Relaxed surfaces of SiSnCu4Te6 (P1)

Miller indices refer to the conventional cell with roughly a = 7.3 Å, b = 7.3 Å, c = 7.3 Å, alpha = 99.4°, beta = 99.4°, gamma = 120.2°. A slab's termination, or an adsorbate's site, needn't be the most stable one. Unless it was free, the lattice is the bulk crystal's, which may come from another functional.

A (001) slab (8 Cu, 2 Si, 2 Sn and 12 Te atoms), relaxed in r2SCAN+rVV10 with the first 12 atoms held:
24
Lattice="7.3308 0 0 3.6574 6.3469 0 0 0 25.6443" pbc="T T F"
Te 4.379 1.564 10.567
Te 8.305 3.884 10.601
Te 4.632 5.6 10.569
Sn 6.994 1.621 11.408
Cu 6.983 5.836 11.536
Cu 3.294 3.62 11.565
Te 3.337 3.672 14.127
Te 6.977 5.769 14.079
Te 6.981 1.515 14.262
Si 2.18 1.537 14.894
Cu 5.772 3.685 14.976
Cu 9.379 5.713 15.009
Te 2.088 1.531 7.229
Te 5.757 3.69 7.196
Te 9.453 5.773 7.198
Cu 4.56 1.544 8.01
Cu 8.203 3.668 8.042
Si 4.54 5.775 7.961
Te 2.138 1.467 17.457
Te 5.815 3.603 17.551
Te 9.436 5.698 17.578
Cu 4.595 1.489 17.779
Cu 4.55 5.694 17.763
Sn 8.228 3.593 19.057

A (1-10) slab (8 Cu, 2 Si, 2 Sn and 12 Te atoms), relaxed in r2SCAN+rVV10 with the first 8 atoms held:
24
Lattice="7.3253 0 0 2.4306 6.9389 0 0 0 24.9012" pbc="T T F"
Te 6.214 4.33 11.253
Te 1.274 0.818 11.41
Cu 1.213 3.361 11.379
Cu 6.112 6.861 11.408
Te 4.958 0.638 13.537
Sn 4.859 3.492 13.492
Te 2.244 4.299 13.497
Cu 2.554 6.83 13.521
Sn 1.428 3.557 6.757
Te 5.995 4.15 6.991
Te 1.211 0.622 7.243
Cu 5.856 6.471 7.868
Cu 4.985 3.449 9.199
Te 4.932 0.845 9.373
Te 2.524 4.296 9.404
Si 2.448 6.899 9.36
Te 1.27 0.902 15.572
Si 3.663 0.023 15.707
Cu 1.542 3.507 15.845
Te 6.304 4.347 15.822
Cu 4.408 3.269 17.082
Cu 9.444 6.594 17.06
Te 4.881 0.86 17.697
Te 2.419 4.349 18.036

A (100) slab (8 Cu, 2 Si, 2 Sn and 12 Te atoms), relaxed in r2SCAN+rVV10 with the first 10 atoms held:
24
Lattice="7.3308 0 0 1.2052 7.2529 0 0 0 26.0992" pbc="T T F"
Te 6.981 6.476 10.938
Si 2.18 7.087 11.101
Te 0.974 2.284 12.028
Cu 3.326 3.278 12.083
Te 3.319 5.692 12.887
Cu 5.722 6.565 13.212
Te 4.647 1.816 13.678
Cu 6.967 2.661 14.212
Te 7.011 5.128 14.907
Cu 2.115 5.943 15.142
Te 0.867 3.703 7.166
Cu 2.481 2.12 8.289
Cu 2.92 4.503 8.359
Te 3.22 6.958 8.799
Cu 4.218 0.665 9.588
Te 4.47 3.126 9.784
Sn 7.226 3.803 9.788
Te 0.759 1.107 15.865
Sn 3.368 2.024 16.147
Te 3.3 4.695 17.043
Si 5.83 5.235 17.154
Cu 6.583 1.829 17.717
Te 4.558 0.39 18.129
Te 6.936 3.981 18.931

A (010) slab (8 Cu, 2 Si, 2 Sn and 12 Te atoms), relaxed in r2SCAN+rVV10 with the first 10 atoms held:
24
Lattice="7.3333 0 0 -1.2231 7.2499 0 0 0 26.2229" pbc="T T F"
Te 1.135 2.639 10.866
Sn 5.761 3.456 11.06
Te 5.847 6.17 11.949
Cu 3.363 6.864 12.117
Te 4.501 1.988 13.01
Cu 2.178 2.97 13.213
Te 2.154 5.44 13.894
Cu -0.257 6.257 14.239
Te 0.787 1.503 14.728
Cu 5.769 2.35 15.158
Te 7.137 0.171 7.803
Te 4.714 3.273 8.394
Cu 4.195 5.718 8.497
Cu 4.836 0.806 8.768
Cu 2.533 4.091 9.374
Te 2.052 6.519 9.941
Si 0.883 0.194 10.037
Te 5.797 4.783 15.883
Si 3.415 5.67 16.098
Te 4.815 0.815 16.999
Sn 2.093 1.653 17.175
Cu 0.002 5.625 17.694
Te 2.223 4.416 17.974
Te 0.819 0.37 19.144
